Relaxed structures: Fm-3m Ar(100) on P4/nmm BaHI(001)

8 cells of Ar(100) on 5 of BaHI(001), with [010] along [120]; the film is strained by +1.8% and +1.8% in the plane and −2.9% along its normal. The learned potential PET-MAD placed the film on the substrate, for up to three pairs of terminations. DFT then relaxed up to 6 Å on each side of the interface, with the rest of the substrate held and the rest of the film rigid, and the same atoms of each slab alone.

The interface (Ar56Ba30H30I30), relaxed in r2SCAN+rVV10:
146
Lattice="4.7147 9.4294 0 -9.4294 4.7147 0 0 0 53.76" pbc="T T F"
I -7.072 4.715 6.768
I -2.358 4.715 6.768
I 2.357 4.715 6.768
I -2.358 9.429 6.768
I 2.357 9.429 6.768
Ba -4.715 2.358 8.179
Ba 0 2.358 8.179
Ba -4.715 7.073 8.179
Ba 0 7.073 8.179
Ba -4.715 11.787 8.179
H 0 -0.001 9.478
H -2.364 2.355 9.479
H -4.715 4.714 9.478
H 0 4.714 9.478
H -7.078 7.069 9.479
H -2.363 7.069 9.479
H 2.351 7.069 9.479
H -4.715 9.429 9.478
H 0 9.429 9.478
H -2.364 11.784 9.479
Ba -7.077 4.716 10.803
Ba -2.362 4.716 10.803
Ba 2.353 4.716 10.803
Ba -2.362 9.431 10.803
Ba 2.353 9.431 10.803
I -4.715 2.357 12.072
I 0 2.357 12.072
I -4.715 7.072 12.072
I 0 7.072 12.072
I -4.715 11.787 12.072
I -7.072 4.715 14.514
I -2.357 4.715 14.514
I 2.357 4.715 14.514
I -2.357 9.429 14.514
I 2.357 9.429 14.514
Ba -4.715 2.357 15.811
Ba 0 2.357 15.811
Ba -4.715 7.072 15.811
Ba 0 7.072 15.811
Ba -4.715 11.787 15.811
H 0 0 17.143
H -2.357 2.357 17.143
H -4.715 4.715 17.143
H 0 4.715 17.143
H -7.072 7.072 17.143
H -2.357 7.072 17.143
H 2.357 7.072 17.143
H -4.715 9.429 17.143
H 0 9.429 17.143
H -2.357 11.787 17.143
Ba -7.072 4.715 18.475
Ba -2.357 4.715 18.475
Ba 2.357 4.715 18.475
Ba -2.357 9.429 18.475
Ba 2.357 9.429 18.475
I -4.715 2.357 19.772
I 0 2.357 19.772
I -4.715 7.072 19.772
I 0 7.072 19.772
I -4.715 11.787 19.772
I -7.072 4.715 22.214
I -2.357 4.715 22.214
I 2.357 4.715 22.214
I -2.357 9.429 22.214
I 2.357 9.429 22.214
Ba -4.715 2.359 23.515
Ba 0.002 2.356 23.513
Ba -4.716 7.072 23.512
Ba 0.001 7.071 23.514
Ba -4.713 11.787 23.515
H -2.355 2.356 24.828
H -9.426 4.714 24.832
H -4.716 4.718 24.832
H 0.002 4.711 24.83
H -7.072 7.07 24.834
H -2.36 7.071 24.827
H 2.358 7.07 24.83
H -4.715 9.428 24.829
H 0.001 9.428 24.828
H -2.357 11.788 24.832
Ba -2.357 4.715 26.148
Ba -2.356 9.429 26.147
Ba 2.359 9.429 26.147
Ba -7.07 4.716 26.164
Ba -7.071 9.427 26.155
I -4.706 2.359 27.53
I 0.001 2.352 27.544
I -4.712 7.078 27.547
I -0.003 7.069 27.527
I -4.711 11.783 27.54
Ar -6.604 4.789 30.644
Ar 1.742 3.713 31.232
Ar -1.897 2.62 31.309
Ar -3.012 6.177 31.349
Ar -4.208 9.7 31.345
Ar 4.053 8.557 31.378
Ar -0.673 10.744 31.422
Ar 0.571 7.264 31.512
Ar 0.581 1.429 33.939
Ar -4.201 3.807 33.947
Ar -5.369 7.29 33.948
Ar -0.623 4.904 33.997
Ar 2.944 6.133 34.01
Ar -1.835 8.472 34.039
Ar 1.747 9.713 34.022
Ar -2.979 12.084 33.95
Ar -1.806 2.602 36.555
Ar 1.73 3.781 36.555
Ar -6.52 4.96 36.555
Ar -2.984 6.138 36.555
Ar 0.552 7.317 36.555
Ar 4.088 8.496 36.555
Ar -4.163 9.674 36.555
Ar -0.627 10.853 36.555
Ar 0.552 1.423 39.07
Ar -4.163 3.781 39.07
Ar -0.627 4.96 39.07
Ar 2.909 6.138 39.07
Ar -5.342 7.317 39.07
Ar -1.806 8.496 39.07
Ar 1.73 9.674 39.07
Ar -2.984 12.032 39.07
Ar -1.806 2.602 41.584
Ar 1.73 3.781 41.584
Ar -6.52 4.96 41.584
Ar -2.984 6.138 41.584
Ar 0.552 7.317 41.584
Ar 4.088 8.496 41.584
Ar -4.163 9.674 41.584
Ar -0.627 10.853 41.584
Ar 0.533 1.407 44.226
Ar -4.181 3.764 44.226
Ar -0.645 4.943 44.226
Ar 2.891 6.122 44.226
Ar -5.36 7.301 44.226
Ar -1.824 8.479 44.226
Ar 1.712 9.658 44.226
Ar -3.003 12.015 44.226
Ar -1.842 2.581 46.9
Ar 1.694 3.76 46.9
Ar -6.556 4.939 46.9
Ar -3.021 6.117 46.9
Ar 0.515 7.296 46.9
Ar 4.052 8.475 46.9
Ar -4.199 9.653 46.9
Ar -0.663 10.832 46.9

The strained slab of Fm-3m Ar(100) alone (Ar56), relaxed in r2SCAN+rVV10:
56
Lattice="4.7147 9.4294 0 -9.4294 4.7147 0 0 0 28.8" pbc="T T F"
Ar -1.825 2.582 6.596
Ar 1.716 3.772 6.569
Ar -6.523 4.991 6.607
Ar -2.982 6.107 6.6
Ar 0.552 7.35 6.604
Ar 4.1 8.496 6.608
Ar -4.121 9.673 6.598
Ar -0.605 10.842 6.591
Ar 0.556 1.409 9.282
Ar -4.159 3.765 9.263
Ar -0.603 4.964 9.271
Ar 2.928 6.146 9.265
Ar -5.292 7.287 9.286
Ar -1.769 8.465 9.281
Ar 1.78 9.646 9.257
Ar -2.946 12.053 9.278
Ar -1.752 2.623 11.887
Ar 1.784 3.802 11.887
Ar -6.467 4.981 11.887
Ar -2.931 6.159 11.887
Ar 0.605 7.338 11.887
Ar 4.141 8.517 11.887
Ar -4.109 9.695 11.887
Ar -0.573 10.874 11.887
Ar 0.605 1.444 14.401
Ar -4.109 3.802 14.401
Ar -0.573 4.981 14.401
Ar 2.963 6.159 14.401
Ar -5.288 7.338 14.401
Ar -1.752 8.517 14.401
Ar 1.784 9.695 14.401
Ar -2.931 12.053 14.401
Ar -1.752 2.623 16.916
Ar 1.784 3.802 16.916
Ar -6.467 4.981 16.916
Ar -2.931 6.159 16.916
Ar 0.605 7.338 16.916
Ar 4.141 8.517 16.916
Ar -4.109 9.695 16.916
Ar -0.573 10.874 16.916
Ar 0.587 1.428 19.557
Ar -4.128 3.785 19.557
Ar -0.592 4.964 19.557
Ar 2.944 6.143 19.557
Ar -5.306 7.322 19.557
Ar -1.77 8.5 19.557
Ar 1.766 9.679 19.557
Ar -2.949 12.036 19.557
Ar -1.788 2.602 22.231
Ar 1.748 3.781 22.231
Ar -6.503 4.96 22.231
Ar -2.967 6.138 22.231
Ar 0.569 7.317 22.231
Ar 4.105 8.495 22.231
Ar -4.146 9.674 22.231
Ar -0.61 10.853 22.231
